Relaxed structures: I4/mcm Pt3Ge(101) on Fm-3m RbF(100)

3 cells of Pt3Ge(101) on 5 of RbF(100), with [1-1-1] along [001]; the film is strained by +0.3% and −3.0% in the plane and +2.6% along its normal. The learned potential PET-MAD placed the film on the substrate, for up to three pairs of terminations. DFT then relaxed up to 6 Å on each side of the interface, with the rest of the substrate held and the rest of the film rigid, and the same atoms of each slab alone.

The interface (35 F, 18 Ge, 54 Pt and 35 Rb atoms), relaxed in r2SCAN+rVV10:
142
Lattice="3.9514 3.9514 0 -11.8542 7.9028 0 0 0 46.08" pbc="T T F"
Rb 0 0.001 7.019
Rb -3.951 3.952 7.019
Rb 0 3.952 7.019
Rb -7.903 7.904 7.019
Rb -3.951 7.904 7.019
F -1.976 1.975 7.072
F 1.975 1.975 7.072
F -5.927 5.926 7.072
F -1.976 5.926 7.072
F -5.927 9.878 7.072
F 0.001 0.005 9.794
Rb -1.966 1.984 9.824
Rb 1.985 1.984 9.824
F -3.951 3.956 9.794
F 0.001 3.956 9.794
Rb -5.917 5.936 9.824
Rb -1.966 5.936 9.824
F -7.902 7.907 9.794
F -3.951 7.907 9.794
Rb -5.917 9.887 9.824
Rb 0 0 12.619
F -1.976 1.976 12.619
F 1.976 1.976 12.619
Rb -3.951 3.951 12.619
Rb 0 3.951 12.619
F -5.927 5.927 12.619
F -1.976 5.927 12.619
Rb -7.903 7.903 12.619
Rb -3.951 7.903 12.619
F -5.927 9.879 12.619
F 0 0 15.413
Rb -1.976 1.976 15.413
Rb 1.976 1.976 15.413
F -3.951 3.951 15.413
F 0 3.951 15.413
Rb -5.927 5.927 15.413
Rb -1.976 5.927 15.413
F -7.903 7.903 15.413
F -3.951 7.903 15.413
Rb -5.927 9.879 15.413
Rb 0 0 18.207
F -1.976 1.976 18.207
F 1.976 1.976 18.207
Rb -3.951 3.951 18.207
Rb 0 3.951 18.207
F -5.927 5.927 18.207
F -1.976 5.927 18.207
Rb -7.903 7.903 18.207
Rb -3.951 7.903 18.207
F -5.927 9.879 18.207
Rb -1.978 5.943 20.903
Rb -1.987 1.994 20.965
Rb 1.951 2.007 21.026
F 0.044 3.917 20.972
F -3.941 3.956 20.951
Rb -5.899 5.925 20.97
F -3.977 7.958 20.993
Rb -5.887 9.855 21.042
F -7.958 7.975 21.206
F -7.84 11.797 21.199
F -1.961 5.958 23.501
F -1.968 2.003 23.591
F -5.877 5.96 23.584
Rb -3.928 3.975 23.79
Rb -0.169 4.164 23.832
Rb -3.722 7.755 23.932
Rb -0.155 0.178 24.116
Rb -7.702 7.77 24.125
F -5.581 9.619 24.701
F 1.645 2.316 24.762
Ge 1.338 2.54 26.698
Ge -5.465 9.388 26.655
Pt -1.007 3.142 27.167
Ge -3.963 3.989 27.226
Pt 0.446 5.535 27.221
Pt -2.338 5.779 27.197
Pt -7.785 9.74 27.22
Pt -6.298 4.587 27.264
Pt -4.866 7.058 27.268
Pt 2.872 4.335 27.421
Pt -7.662 6.987 27.409
Pt -10.173 8.113 27.363
Ge -1.057 4.882 29.154
Pt -2.813 3.205 29.409
Ge -6.354 6.251 29.43
Pt -4.114 8.471 29.437
Pt -9.435 9.792 29.438
Ge -7.672 11.495 29.467
Pt -0.337 2.052 29.688
Pt -4.024 5.658 29.672
Pt -1.634 7.25 29.659
Pt -6.906 8.647 29.665
Pt 1.244 4.355 29.775
Pt -9.261 6.968 29.787
Pt -0.167 6.075 31.709
Ge -3.015 6.922 31.721
Pt -5.387 7.406 31.704
Ge -8.296 8.28 31.745
Pt -10.677 8.731 31.722
Ge -1.736 1.707 31.762
Pt -2.473 4.449 31.848
Pt 2.814 3.157 31.851
Pt -7.712 5.784 31.861
Pt 0.078 3.377 32.157
Pt -5.19 4.694 32.157
Pt -6.507 9.963 32.157
Pt -0.642 1.035 33.901
Pt -1.96 6.303 33.901
Pt -7.228 7.621 33.901
Ge 1.138 2.722 34.312
Ge -4.131 4.039 34.312
Pt 0.58 5.219 34.273
Pt -4.688 6.536 34.273
Pt -9.957 7.853 34.273
Ge -5.448 9.308 34.312
Pt -1.755 3.567 34.371
Pt -7.024 4.884 34.371
Pt -8.341 10.153 34.371
Pt 2.192 3.997 36.273
Pt -3.077 5.314 36.273
Pt -8.345 6.631 36.273
Pt -0.165 2.339 36.393
Pt -5.434 3.656 36.393
Pt -6.751 8.924 36.393
Ge -0.729 4.749 36.528
Ge -5.997 6.066 36.528
Ge -7.314 11.334 36.528
Pt -2.918 2.495 36.783
Pt -4.236 7.764 36.783
Pt -9.504 9.081 36.783
Pt 0.442 4.162 38.637
Pt -4.827 5.48 38.637
Pt -10.095 6.797 38.637
Pt 2.966 3.045 38.746
Pt -2.302 4.362 38.746
Pt -7.571 5.679 38.746
Pt 0.512 1.431 38.898
Pt -0.805 6.7 38.898
Pt -6.073 8.017 38.898
Ge -1.831 1.965 39.071
Ge -3.148 7.234 39.071
Ge -8.416 8.551 39.071

The strained slab of I4/mcm Pt3Ge(101) alone (18 Ge and 54 Pt atoms), relaxed in r2SCAN+rVV10:
72
Lattice="3.9514 3.9514 0 -11.8542 7.9028 0 0 0 25.6" pbc="T T F"
Ge 1.246 2.492 6.804
Ge -4.022 3.809 6.805
Ge -5.339 9.078 6.804
Pt -1.093 3.04 6.954
Pt -6.361 4.357 6.954
Pt -7.678 9.626 6.954
Pt 0.407 5.382 7.082
Pt -4.861 6.699 7.082
Pt -10.13 8.017 7.082
Pt 2.92 4.242 7.168
Pt -2.349 5.559 7.17
Pt -7.617 6.877 7.169
Pt -2.866 3.201 9.111
Pt -4.183 8.47 9.111
Pt -9.451 9.787 9.111
Ge -1.095 4.908 9.224
Ge -6.364 6.225 9.223
Ge -7.681 11.494 9.222
Pt -0.356 2.058 9.445
Pt -1.673 7.327 9.446
Pt -6.942 8.643 9.446
Pt 1.259 4.354 9.552
Pt -4.01 5.671 9.553
Pt -9.279 6.988 9.552
Ge -1.716 1.692 11.54
Pt -0.139 6.102 11.465
Ge -3.033 6.961 11.54
Pt -5.408 7.419 11.465
Ge -8.302 8.278 11.54
Pt -10.677 8.736 11.465
Pt 2.83 3.135 11.59
Pt -2.438 4.452 11.59
Pt -7.707 5.77 11.59
Pt 0.09 3.381 11.924
Pt -5.178 4.698 11.924
Pt -6.495 9.966 11.924
Pt -0.631 1.039 13.668
Pt -1.948 6.307 13.668
Pt -7.216 7.624 13.668
Pt 0.592 5.223 14.04
Pt -4.676 6.54 14.04
Pt -9.945 7.857 14.04
Ge 1.15 2.726 14.078
Pt -1.744 3.571 14.138
Ge -4.119 4.043 14.078
Pt -7.012 4.888 14.138
Ge -5.436 9.312 14.078
Pt -8.329 10.157 14.138
Pt 2.204 4.001 16.039
Pt -3.065 5.318 16.039
Pt -8.333 6.635 16.039
Pt -0.154 2.343 16.16
Pt -5.422 3.66 16.16
Pt -6.739 8.928 16.16
Ge -0.717 4.753 16.294
Ge -5.985 6.07 16.294
Ge -7.302 11.338 16.294
Pt -2.907 2.499 16.549
Pt -4.224 7.768 16.549
Pt -9.492 9.085 16.549
Pt 0.454 4.166 18.404
Pt -4.815 5.484 18.404
Pt -10.083 6.801 18.404
Pt 2.978 3.049 18.512
Pt -2.29 4.366 18.512
Pt -7.559 5.683 18.512
Pt 0.524 1.435 18.665
Pt -0.793 6.704 18.665
Pt -6.062 8.021 18.665
Ge -1.819 1.969 18.838
Ge -3.136 7.237 18.838
Ge -8.405 8.555 18.838
